Relaxed structures from a DFT study of C on As's site at the Ga core of the Lomer edge dislocation in GaAs (F-43m)

They can include metastable forms and reference structures, such as a clean host or a free molecule. Learned potentials proposed many of the starting structures, and made any amorphous part.

The defect in the dipole's cell (As279CGa280, charge -1), relaxed in r2SCAN:
560
Lattice="19.9079 -20.1493 -2.0116 19.9108 20.1493 1.9971 0 0 16.0337" pbc="T T T"
As 10.614 -5.309 -0.118
Ga 9.404 -1.314 -0.05
Ga 11.827 -1.314 -0.05
Ga 19.946 -18.002 -0.008
As 22.044 -16.569 -0.009
As 18.07 -16.507 -0.008
Ga 24.428 -12.29 -0.008
Ga 20.43 -12.247 -0.009
Ga 16.519 -12.113 -0.017
Ga 12.626 -11.966 -0.008
As 26.509 -10.889 -0.01
As 22.449 -10.814 -0.009
As 10.615 -10.663 -0.008
As 18.523 -10.749 -0.009
As 14.614 -10.639 -0.03
Ga 8.67 -6.667 -0.02
Ga 12.56 -6.666 -0.023
Ga 16.481 -6.558 -0.009
Ga 20.358 -6.474 -0.009
Ga 24.373 -6.469 -0.01
Ga 28.467 -6.38 -0.011
Ga 32.584 -6.38 -0.012
As 6.743 -5.227 -0.016
As 14.488 -5.227 -0.018
As 18.347 -5.037 -0.009
As 22.313 -5.028 -0.009
As 26.355 -4.976 -0.011
As 34.696 -4.977 -0.013
As 30.525 -4.856 -0.012
Ga 5.561 -0.832 -0.004
Ga 15.67 -0.831 -0.009
Ga 1.543 -0.744 -0.002
Ga 19.688 -0.744 -0.009
Ga 23.726 -0.698 -0.01
Ga 37.325 -0.698 -0.014
Ga 27.818 -0.619 -0.011
Ga 33.233 -0.619 -0.013
Ga 10.615 -4.045 1.947
As 19.553 -19.402 1.998
Ga 18.281 -15.083 1.993
Ga 22.254 -15.144 1.995
As 24.351 -13.751 1.994
As 20.326 -13.672 1.995
As 16.466 -13.501 1.99
Ga 18.522 -9.357 1.996
Ga 22.449 -9.367 1.994
Ga 26.498 -9.398 1.994
Ga 10.615 -9.325 1.999
Ga 14.611 -9.318 1.993
As 8.616 -7.998 1.995
As 12.614 -7.998 1.993
As 16.572 -7.93 1.995
As 20.466 -7.899 1.995
As 24.462 -7.931 1.994
As 28.511 -7.879 1.993
Ga 6.847 -3.879 1.992
Ga 14.384 -3.879 1.991
Ga 18.156 -3.626 1.996
Ga 22.127 -3.596 1.995
Ga 26.22 -3.52 1.994
Ga 34.832 -3.52 1.992
Ga 30.526 -3.361 1.993
As 8.79 -2.525 1.992
As 12.441 -2.526 1.992
As 5.126 -2.222 2.001
As 16.105 -2.221 1.996
As 20.047 -2.148 1.997
As 24.057 -2.118 1.995
As 36.993 -2.118 1.99
As 28.222 -2.023 1.994
As 32.828 -2.023 1.992
Ga 8.189 1.873 1.989
Ga 13.043 1.873 1.986
Ga 4.053 2.09 2.002
Ga 17.18 2.09 1.995
Ga 21.194 2.147 1.996
Ga 25.131 2.209 1.995
Ga 35.921 2.21 1.99
Ga 28.793 2.685 1.994
Ga 32.259 2.685 1.992
As 10.616 3.088 1.996
As 6.247 3.445 1.995
As 14.984 3.445 1.992
As 19.097 3.58 1.997
As 23.071 3.641 1.996
As 26.771 3.936 1.993
As 34.281 3.937 1.991
As 30.526 4.281 1.993
Ga 8.599 7.709 2.001
Ga 12.635 7.709 2
Ga 16.714 7.859 2
Ga 20.712 7.902 1.996
Ga 24.622 8.035 1.985
Ga 28.515 8.183 1.991
As 10.617 9.236 2.001
As 14.632 9.26 1.999
As 18.693 9.334 1.998
As 22.618 9.4 1.993
As 26.527 9.509 1.971
Ga 24.661 13.591 1.992
Ga 16.77 13.68 1.999
Ga 20.783 13.675 1.996
As 18.828 15.121 1.997
As 22.794 15.112 1.995
Ga 19.944 -17.997 4.002
As 22.043 -16.568 4
As 18.067 -16.5 4.001
Ga 24.429 -12.291 3.997
Ga 20.434 -12.247 4
Ga 16.533 -12.13 4.002
Ga 12.628 -11.971 4.003
As 26.51 -10.89 3.997
As 18.527 -10.751 4.001
As 22.452 -10.815 3.998
As 10.615 -10.667 4.004
As 14.63 -10.663 4.002
Ga 8.646 -6.668 4.005
Ga 12.585 -6.667 4.003
Ga 16.492 -6.566 4.002
Ga 20.363 -6.475 4
Ga 24.375 -6.47 3.998
Ga 28.468 -6.381 3.997
Ga 32.583 -6.381 3.996
As 10.615 -5.338 4.004
As 6.729 -5.227 4.005
As 14.501 -5.227 4.003
As 18.352 -5.038 4.001
As 22.316 -5.028 4
As 26.356 -4.977 3.998
As 34.694 -4.977 3.996
As 30.525 -4.856 3.997
Ga 9.4 -1.264 4.004
Ga 11.832 -1.264 4.004
Ga 5.555 -0.835 4.007
Ga 15.675 -0.835 4.002
Ga 1.54 -0.742 4.008
Ga 19.691 -0.742 4.001
Ga 23.728 -0.697 4
Ga 37.323 -0.697 3.995
Ga 27.819 -0.618 3.998
Ga 33.233 -0.618 3.997
As 7.754 0.51 4.006
As 13.477 0.51 4.003
As 3.68 0.687 4.008
As 17.551 0.688 4.001
As 21.587 0.747 4.001
As 25.622 0.819 4
As 35.429 0.82 3.995
As 29.282 1.346 3.999
As 31.77 1.347 3.997
Ga 10.616 4.612 4.004
Ga 6.407 4.886 4.006
Ga 14.826 4.885 4.002
Ga 18.887 5.005 4.001
Ga 22.861 5.065 3.997
Ga 26.683 5.313 3.997
Ga 34.369 5.313 3.995
Ga 30.526 5.586 3.995
As 8.582 6.2 4.005
As 12.65 6.2 4.003
As 16.79 6.398 4.002
As 20.815 6.477 4
As 24.675 6.648 3.991
As 28.516 6.845 3.995
As 32.536 6.846 3.993
Ga 10.617 10.742 4.004
Ga 14.645 10.751 4.003
Ga 18.693 10.781 4.002
Ga 22.62 10.793 3.999
Ga 26.531 10.83 3.994
As 16.68 12.218 4.003
As 20.675 12.25 4
As 24.569 12.219 3.996
As 12.631 12.27 4.004
Ga 22.986 16.523 4
Ga 19.015 16.553 4.002
As 21.095 18.001 4.001
As 19.554 -19.403 6.005
Ga 18.28 -15.082 6.009
Ga 22.252 -15.143 6.004
As 20.324 -13.67 6.005
As 24.344 -13.742 6.002
As 16.465 -13.5 6.014
Ga 18.522 -9.357 6.007
Ga 22.45 -9.368 6.003
Ga 26.497 -9.398 6.002
Ga 10.615 -9.325 6.009
Ga 14.611 -9.318 6.012
As 8.616 -7.999 6.015
As 12.614 -7.998 6.013
As 16.573 -7.93 6.009
As 20.467 -7.9 6.005
As 24.462 -7.931 6.002
As 28.511 -7.88 6.001
Ga 6.848 -3.879 6.018
Ga 14.384 -3.879 6.016
Ga 18.156 -3.626 6.006
Ga 22.128 -3.596 6.004
Ga 26.22 -3.52 6.002
Ga 34.832 -3.52 6
Ga 30.526 -3.361 6.001
As 8.79 -2.524 6.016
As 12.441 -2.526 6.017
As 5.126 -2.222 6.013
As 16.105 -2.221 6.008
As 20.047 -2.149 6.005
As 24.057 -2.118 6.004
As 36.993 -2.118 5.999
As 28.222 -2.023 6.002
As 32.828 -2.023 6
Ga 8.188 1.873 6.023
Ga 13.044 1.873 6.019
Ga 4.052 2.09 6.013
Ga 17.18 2.091 6.006
Ga 21.197 2.152 6.005
Ga 25.131 2.211 6.004
Ga 35.921 2.212 5.999
Ga 28.793 2.688 6.002
Ga 32.259 2.688 6.001
As 10.616 3.088 6.012
As 6.247 3.446 6.016
As 14.985 3.445 6.013
As 19.098 3.581 6.006
As 23.073 3.648 6.005
As 26.77 3.938 6.003
As 34.281 3.939 6
As 30.526 4.285 6.001
Ga 8.599 7.708 6.008
Ga 12.634 7.708 6.007
Ga 16.712 7.858 6.004
Ga 20.708 7.902 6.004
Ga 24.608 8.018 6.003
Ga 28.513 8.178 6.002
As 10.617 9.236 6.008
As 14.631 9.259 6.007
As 18.689 9.333 6.005
As 22.614 9.398 6.004
As 26.511 9.485 6.003
Ga 24.65 13.583 6.003
Ga 16.768 13.679 6.007
Ga 20.779 13.674 6.005
As 18.826 15.121 6.006
As 22.79 15.111 6.005
Ga 10.616 -4.045 6.062
Ga 19.945 -18.001 8.009
As 22.041 -16.567 8.008
As 18.069 -16.507 8.009
Ga 24.426 -12.287 8.008
Ga 20.43 -12.247 8.01
Ga 16.519 -12.113 8.021
Ga 12.627 -11.966 8.015
As 26.508 -10.888 8.007
As 22.447 -10.813 8.009
As 10.615 -10.663 8.016
As 18.523 -10.749 8.012
As 14.614 -10.639 8.035
Ga 8.67 -6.667 8.03
Ga 12.561 -6.666 8.028
Ga 16.481 -6.559 8.013
Ga 20.359 -6.474 8.009
Ga 24.373 -6.469 8.007
Ga 28.467 -6.381 8.006
Ga 32.584 -6.381 8.005
As 6.743 -5.227 8.026
As 14.488 -5.227 8.024
As 18.347 -5.038 8.01
As 22.314 -5.028 8.009
As 26.355 -4.977 8.006
As 34.696 -4.977 8.005
As 30.525 -4.857 8.005
Ga 5.56 -0.832 8.018
Ga 15.67 -0.831 8.013
Ga 1.542 -0.743 8.017
Ga 19.689 -0.743 8.01
Ga 23.727 -0.697 8.008
Ga 37.324 -0.697 8.003
Ga 27.818 -0.618 8.006
Ga 33.233 -0.618 8.004
As 7.771 0.484 8.033
As 13.46 0.485 8.029
As 3.681 0.687 8.017
As 17.55 0.688 8.01
As 21.585 0.746 8.008
As 25.622 0.819 8.008
As 35.43 0.82 8.003
As 29.282 1.346 8.005
As 31.77 1.347 8.004
Ga 10.616 4.619 8.014
Ga 6.4 4.901 8.014
Ga 14.833 4.9 8.01
Ga 18.889 5.007 8.009
Ga 22.862 5.066 8.012
Ga 26.683 5.313 8.008
Ga 34.369 5.314 8.005
Ga 30.526 5.587 8.007
As 8.581 6.205 8.013
As 12.652 6.205 8.012
As 16.796 6.407 8.01
As 20.817 6.478 8.01
As 24.675 6.649 8.015
As 28.516 6.845 8.009
As 32.535 6.846 8.007
Ga 10.617 10.742 8.012
Ga 14.645 10.751 8.011
Ga 18.692 10.78 8.01
Ga 22.62 10.792 8.009
Ga 26.53 10.83 8.013
As 16.68 12.217 8.011
As 20.674 12.249 8.01
As 24.569 12.219 8.01
As 12.631 12.27 8.012
Ga 22.986 16.523 8.01
Ga 19.015 16.553 8.011
As 21.095 18 8.009
As 10.615 -5.309 8.127
Ga 9.404 -1.314 8.059
Ga 11.827 -1.314 8.059
As 19.553 -19.404 10.014
Ga 18.283 -15.087 10.013
Ga 22.253 -15.143 10.013
As 20.324 -13.672 10.013
As 24.344 -13.742 10.012
As 16.468 -13.508 10.016
Ga 18.513 -9.354 10.016
Ga 22.444 -9.365 10.013
Ga 26.495 -9.397 10.011
Ga 10.615 -9.303 10.01
Ga 14.572 -9.273 10.044
As 16.563 -7.927 10.017
As 20.458 -7.897 10.015
As 24.458 -7.93 10.011
As 28.509 -7.879 10.01
Ga 6.852 -3.87 10.043
Ga 14.38 -3.87 10.041
Ga 18.147 -3.624 10.015
Ga 22.123 -3.596 10.013
Ga 26.218 -3.52 10.011
Ga 34.834 -3.52 10.009
Ga 30.526 -3.361 10.01
As 5.131 -2.217 10.02
As 16.1 -2.216 10.015
As 20.042 -2.151 10.014
As 24.055 -2.119 10.012
As 36.995 -2.119 10.007
As 28.221 -2.024 10.01
As 32.829 -2.023 10.009
Ga 8.179 1.895 10.019
Ga 13.053 1.895 10.016
Ga 4.05 2.093 10.02
Ga 17.182 2.093 10.013
Ga 21.196 2.148 10.013
Ga 25.131 2.209 10.013
Ga 35.921 2.21 10.007
Ga 28.793 2.685 10.01
Ga 32.259 2.685 10.009
As 10.616 3.096 10.018
As 6.239 3.459 10.017
As 14.994 3.459 10.014
As 19.099 3.582 10.014
As 23.072 3.642 10.013
As 26.771 3.936 10.011
As 34.281 3.937 10.009
As 30.526 4.281 10.009
Ga 8.598 7.711 10.018
Ga 12.636 7.711 10.016
Ga 16.715 7.862 10.015
Ga 20.712 7.902 10.014
Ga 24.622 8.035 10.022
Ga 28.515 8.183 10.014
As 10.617 9.237 10.017
As 14.633 9.261 10.016
As 18.694 9.335 10.016
As 22.619 9.4 10.015
As 26.527 9.509 10.036
Ga 24.661 13.591 10.014
Ga 16.77 13.68 10.015
Ga 20.783 13.675 10.014
As 18.828 15.121 10.015
As 22.794 15.111 10.014
As 8.65 -7.936 10.078
As 12.579 -7.935 10.076
As 8.845 -2.603 10.066
As 12.386 -2.604 10.066
Ga 10.615 -4.221 10.369
Ga 19.945 -18.001 12.018
As 22.041 -16.567 12.017
As 18.069 -16.507 12.017
Ga 24.427 -12.287 12.016
Ga 20.431 -12.247 12.017
Ga 16.529 -12.125 12.019
Ga 12.619 -11.965 12.02
As 26.508 -10.888 12.015
As 18.524 -10.751 12.019
As 22.448 -10.813 12.016
As 10.615 -10.652 12.021
As 14.623 -10.661 12.019
Ga 16.425 -6.561 12.019
Ga 20.332 -6.47 12.017
Ga 24.363 -6.468 12.015
Ga 8.963 -6.45 12.021
Ga 12.268 -6.449 12.02
Ga 28.464 -6.381 12.014
Ga 32.586 -6.381 12.014
C 10.615 -5.365 12.021
As 6.825 -5.256 12.022
As 14.406 -5.256 12.02
As 18.305 -5.041 12.018
As 22.297 -5.03 12.016
As 26.349 -4.977 12.015
As 34.701 -4.978 12.013
As 30.525 -4.857 12.014
Ga 9.395 -1.241 12.021
Ga 11.837 -1.242 12.021
Ga 5.555 -0.828 12.023
Ga 15.676 -0.827 12.018
Ga 1.541 -0.742 12.024
Ga 19.69 -0.742 12.017
Ga 23.727 -0.698 12.016
Ga 37.324 -0.697 12.011
Ga 27.818 -0.619 12.015
Ga 33.233 -0.619 12.013
As 7.745 0.522 12.023
As 13.486 0.522 12.019
As 3.677 0.691 12.025
As 17.554 0.692 12.017
As 21.587 0.745 12.017
As 25.622 0.818 12.017
As 35.43 0.819 12.011
As 29.282 1.345 12.014
As 31.77 1.346 12.013
Ga 10.616 4.622 12.021
Ga 6.4 4.901 12.023
Ga 14.833 4.9 12.019
Ga 18.889 5.006 12.018
Ga 22.859 5.061 12.017
Ga 26.685 5.312 12.016
Ga 34.367 5.313 12.014
Ga 30.526 5.583 12.014
As 8.58 6.207 12.022
As 12.652 6.206 12.021
As 16.796 6.407 12.019
As 20.817 6.477 12.018
As 24.673 6.641 12.017
As 28.518 6.843 12.016
As 32.533 6.844 12.014
Ga 10.617 10.743 12.021
Ga 14.647 10.752 12.021
Ga 18.698 10.784 12.02
Ga 22.629 10.795 12.019
Ga 26.569 10.875 12.045
As 16.684 12.219 12.02
As 24.579 12.222 12.018
As 12.632 12.27 12.021
As 20.683 12.252 12.02
Ga 22.995 16.524 12.019
Ga 19.019 16.554 12.019
As 21.1 17.999 12.018
Ga 10.615 -4.221 13.673
As 19.555 -19.405 14.021
Ga 18.283 -15.087 14.022
Ga 22.253 -15.143 14.021
As 20.325 -13.672 14.021
As 24.344 -13.743 14.021
As 16.468 -13.508 14.022
Ga 18.513 -9.354 14.021
Ga 22.444 -9.366 14.02
Ga 26.495 -9.397 14.019
Ga 10.615 -9.303 14.032
Ga 14.573 -9.274 13.995
As 8.65 -7.935 13.965
As 12.58 -7.935 13.964
As 16.563 -7.927 14.021
As 20.459 -7.898 14.02
As 24.458 -7.93 14.019
As 28.51 -7.879 14.019
Ga 6.852 -3.87 14.001
Ga 14.379 -3.87 13.999
Ga 18.146 -3.624 14.02
Ga 22.123 -3.596 14.02
Ga 26.217 -3.52 14.019
Ga 34.834 -3.52 14.017
Ga 30.526 -3.361 14.018
As 8.845 -2.603 13.976
As 12.385 -2.604 13.976
As 5.131 -2.217 14.027
As 16.1 -2.217 14.022
As 20.041 -2.151 14.02
As 24.055 -2.119 14.02
As 36.995 -2.119 14.015
As 28.221 -2.024 14.019
As 32.829 -2.024 14.017
Ga 8.179 1.895 14.026
Ga 13.053 1.895 14.023
Ga 4.05 2.093 14.029
Ga 17.182 2.093 14.022
Ga 21.196 2.148 14.021
Ga 25.131 2.209 14.021
Ga 35.921 2.21 14.015
Ga 28.794 2.684 14.019
Ga 32.259 2.685 14.017
As 10.616 3.096 14.024
As 6.238 3.459 14.029
As 14.994 3.459 14.025
As 19.099 3.582 14.023
As 23.072 3.642 14.022
As 26.771 3.935 14.019
As 34.28 3.936 14.017
As 30.526 4.281 14.018
Ga 8.598 7.711 14.026
Ga 12.635 7.711 14.025
Ga 16.715 7.861 14.024
Ga 20.711 7.902 14.022
Ga 24.613 8.023 14.02
Ga 28.523 8.184 14.019
As 10.617 9.237 14.026
As 14.633 9.261 14.024
As 18.693 9.335 14.023
As 22.617 9.399 14.021
As 26.518 9.487 14.02
Ga 24.717 13.588 14.02
Ga 16.78 13.68 14.024
Ga 20.809 13.679 14.022
As 18.845 15.12 14.023
As 22.837 15.107 14.021
As 7.771 0.484 16.013
As 13.46 0.484 16.009
As 3.682 0.687 16.032
As 17.549 0.687 16.025
As 21.585 0.744 16.025
As 25.622 0.817 16.025
As 35.43 0.819 16.019
As 29.282 1.345 16.023
As 31.77 1.346 16.022
Ga 10.616 4.619 16.028
Ga 6.4 4.901 16.032
Ga 14.833 4.9 16.029
Ga 18.889 5.006 16.027
Ga 22.859 5.061 16.026
Ga 26.685 5.312 16.023
Ga 34.367 5.313 16.02
Ga 30.526 5.583 16.022
As 8.581 6.205 16.03
As 12.652 6.205 16.029
As 16.796 6.406 16.028
As 20.817 6.477 16.026
As 24.673 6.64 16.023
As 28.518 6.843 16.022
As 32.533 6.844 16.02
Ga 10.617 10.742 16.03
Ga 14.647 10.752 16.029
Ga 18.698 10.783 16.027
Ga 22.629 10.795 16.023
Ga 26.569 10.875 15.995
As 16.684 12.218 16.028
As 24.579 12.222 16.022
As 12.632 12.27 16.029
As 20.683 12.251 16.025
Ga 22.996 16.524 16.024
Ga 19.02 16.554 16.026
As 21.101 17.998 16.024
